Relaxed structures: I4/mmm In(001) on P21/m ZrTe3(001)

13 cells of In(001) on 6 of ZrTe3(001), with [2-30] along [100]; the film is strained by −0.1% and −0.8% in the plane and +1.3% along its normal. The learned potential PET-MAD placed the film on the substrate, for up to three pairs of terminations. DFT then relaxed up to 6 Å on each side of the interface, with the rest of the substrate held and the rest of the film rigid, and the same atoms of each slab alone.

The interface (In65Te72Zr24), relaxed in r2SCAN+rVV10:
161
Lattice="0 11.8319 0 -11.915 0 0 0 0 43.2" pbc="T T F"
Te -10.919 0.997 6.961
Te -6.947 0.997 6.961
Te -2.975 0.997 6.961
Te -10.923 3.787 7.011
Te -6.951 3.787 7.011
Te -2.98 3.787 7.011
Te -10.919 6.913 6.961
Te -6.947 6.913 6.961
Te -2.975 6.913 6.961
Te -10.923 9.703 7.011
Te -6.951 9.703 7.011
Te -2.98 9.703 7.011
Zr -8.935 2.375 8.678
Zr -4.963 2.375 8.678
Zr -0.992 2.375 8.678
Zr -8.935 8.291 8.678
Zr -4.963 8.291 8.678
Zr -0.992 8.291 8.678
Te -8.936 5.337 9.823
Te -4.964 5.337 9.823
Te -0.993 5.337 9.823
Te -8.936 11.253 9.823
Te -4.964 11.253 9.823
Te -0.993 11.253 9.823
Te -10.922 2.366 10.881
Te -6.95 2.366 10.881
Te -2.979 2.366 10.881
Te -10.922 8.282 10.881
Te -6.95 8.282 10.881
Te -2.979 8.282 10.881
Zr -10.922 5.329 12.018
Zr -6.95 5.329 12.018
Zr -2.979 5.329 12.018
Zr -10.922 11.245 12.018
Zr -6.95 11.245 12.018
Zr -2.979 11.245 12.018
Te -8.936 3.914 13.684
Te -4.965 3.914 13.684
Te -0.993 3.914 13.684
Te -8.936 9.83 13.684
Te -4.965 9.83 13.684
Te -0.993 9.83 13.684
Te -8.936 0.789 13.757
Te -4.965 0.789 13.757
Te -0.993 0.789 13.757
Te -8.936 6.705 13.757
Te -4.965 6.705 13.757
Te -0.993 6.705 13.757
Te -10.922 2.373 17.059
Te -6.95 2.373 17.059
Te -2.979 2.373 17.059
Te -10.922 5.163 17.132
Te -6.95 5.163 17.132
Te -2.979 5.163 17.132
Te -10.922 8.288 17.059
Te -6.95 8.288 17.059
Te -2.979 8.288 17.059
Te -10.922 11.079 17.132
Te -6.95 11.079 17.132
Te -2.979 11.079 17.132
Zr -8.936 3.748 18.798
Zr -4.965 3.748 18.798
Zr -0.993 3.748 18.798
Zr -8.936 9.664 18.798
Zr -4.965 9.664 18.798
Zr -0.993 9.664 18.798
Te -8.938 0.791 19.944
Te -4.962 0.793 19.943
Te -0.994 0.792 19.943
Te -8.934 6.71 19.943
Te -4.967 6.708 19.943
Te -0.992 6.71 19.944
Te -10.921 3.746 20.987
Te -6.954 3.745 20.978
Te -2.975 3.746 20.977
Te -10.922 9.662 20.976
Te -6.945 9.661 20.985
Te -2.982 9.661 20.986
Zr -10.928 0.784 22.133
Zr -6.947 0.794 22.128
Zr -2.973 0.796 22.137
Zr -10.915 6.717 22.132
Zr -6.952 6.706 22.137
Zr -2.982 6.705 22.129
Te -8.942 2.246 23.792
Te -4.964 2.268 23.767
Te -1.004 2.26 23.804
Te -8.923 5.238 23.796
Te -4.964 5.224 23.766
Te -0.988 5.245 23.774
Te -8.941 8.179 23.797
Te -4.976 8.157 23.82
Te -0.994 8.178 23.77
Te -8.935 11.145 23.759
Te -0.985 11.148 23.796
Te -4.953 11.166 23.802
In -0.772 0.954 26.719
In -9.097 6.369 26.744
In -8.013 1.915 26.793
In -3.582 2.707 26.754
In -10.903 3.668 26.838
In -6.274 4.656 26.764
In -1.821 5.449 26.802
In -4.369 7.376 26.808
In -11.745 8.231 26.765
In -7.261 9.096 26.785
In -2.622 10.076 26.825
In -10.004 10.981 26.776
In -5.475 11.801 26.82
In -3.079 0.505 29.136
In -6.759 6.863 29.123
In -10.406 1.393 29.155
In -5.821 2.325 29.248
In -1.258 3.221 29.231
In -8.588 4.133 29.226
In -4.026 5.026 29.246
In -11.35 5.97 29.165
In -2.145 7.763 29.216
In -9.494 8.695 29.244
In -4.928 9.591 29.24
In -0.344 10.492 29.241
In -7.695 11.419 29.213
In -5.34 0.031 31.689
In -0.758 0.941 31.689
In -8.09 1.851 31.689
In -3.507 2.762 31.689
In -10.84 3.672 31.689
In -6.257 4.582 31.689
In -1.674 5.492 31.689
In -9.007 6.402 31.689
In -4.424 7.312 31.689
In -11.756 8.223 31.689
In -7.174 9.133 31.689
In -2.591 10.043 31.689
In -9.923 10.953 31.689
In -3.051 0.48 34.045
In -10.383 1.39 34.045
In -5.801 2.3 34.045
In -1.218 3.211 34.045
In -8.55 4.121 34.045
In -3.967 5.031 34.045
In -11.3 5.941 34.045
In -6.717 6.851 34.045
In -2.134 7.761 34.045
In -9.467 8.671 34.045
In -4.884 9.582 34.045
In -0.301 10.492 34.045
In -7.634 11.402 34.045
In -5.342 0.028 36.419
In -0.759 0.938 36.419
In -8.092 1.848 36.419
In -3.509 2.759 36.419
In -10.841 3.669 36.419
In -6.259 4.579 36.419
In -1.676 5.489 36.419
In -9.008 6.399 36.419
In -4.426 7.309 36.419
In -11.758 8.22 36.419
In -7.175 9.13 36.419
In -2.593 10.04 36.419
In -9.925 10.95 36.419

The strained slab of I4/mmm In(001) alone (In65), relaxed in r2SCAN+rVV10:
65
Lattice="0 11.8319 0 -11.915 0 0 0 0 23.04" pbc="T T F"
In -5.343 0.042 6.668
In -0.761 0.952 6.668
In -8.093 1.862 6.668
In -3.51 2.772 6.668
In -10.842 3.682 6.668
In -6.26 4.592 6.668
In -1.677 5.502 6.668
In -9.009 6.413 6.668
In -4.427 7.323 6.668
In -11.759 8.233 6.668
In -7.176 9.143 6.668
In -2.594 10.053 6.668
In -9.926 10.963 6.668
In -3.051 0.497 9.05
In -10.384 1.407 9.05
In -5.801 2.317 9.05
In -1.218 3.227 9.05
In -8.551 4.137 9.05
In -3.968 5.047 9.05
In -11.3 5.958 9.05
In -6.718 6.868 9.05
In -2.135 7.778 9.05
In -9.467 8.688 9.05
In -4.885 9.598 9.05
In -0.302 10.508 9.05
In -7.634 11.418 9.05
In -5.34 0.038 11.52
In -0.757 0.948 11.52
In -8.089 1.858 11.52
In -3.507 2.768 11.52
In -10.839 3.678 11.52
In -6.256 4.588 11.52
In -1.674 5.499 11.52
In -9.006 6.409 11.52
In -4.423 7.319 11.52
In -11.755 8.229 11.52
In -7.173 9.139 11.52
In -2.59 10.049 11.52
In -9.922 10.959 11.52
In -3.05 0.487 13.876
In -10.383 1.397 13.876
In -5.8 2.307 13.876
In -1.217 3.217 13.876
In -8.549 4.127 13.876
In -3.967 5.037 13.876
In -11.299 5.947 13.876
In -6.716 6.858 13.876
In -2.134 7.768 13.876
In -9.466 8.678 13.876
In -4.883 9.588 13.876
In -0.301 10.498 13.876
In -7.633 11.408 13.876
In -5.341 0.035 16.25
In -0.759 0.945 16.25
In -8.091 1.855 16.25
In -3.508 2.765 16.25
In -10.841 3.675 16.25
In -6.258 4.585 16.25
In -1.675 5.496 16.25
In -9.008 6.406 16.25
In -4.425 7.316 16.25
In -11.757 8.226 16.25
In -7.175 9.136 16.25
In -2.592 10.046 16.25
In -9.924 10.956 16.25
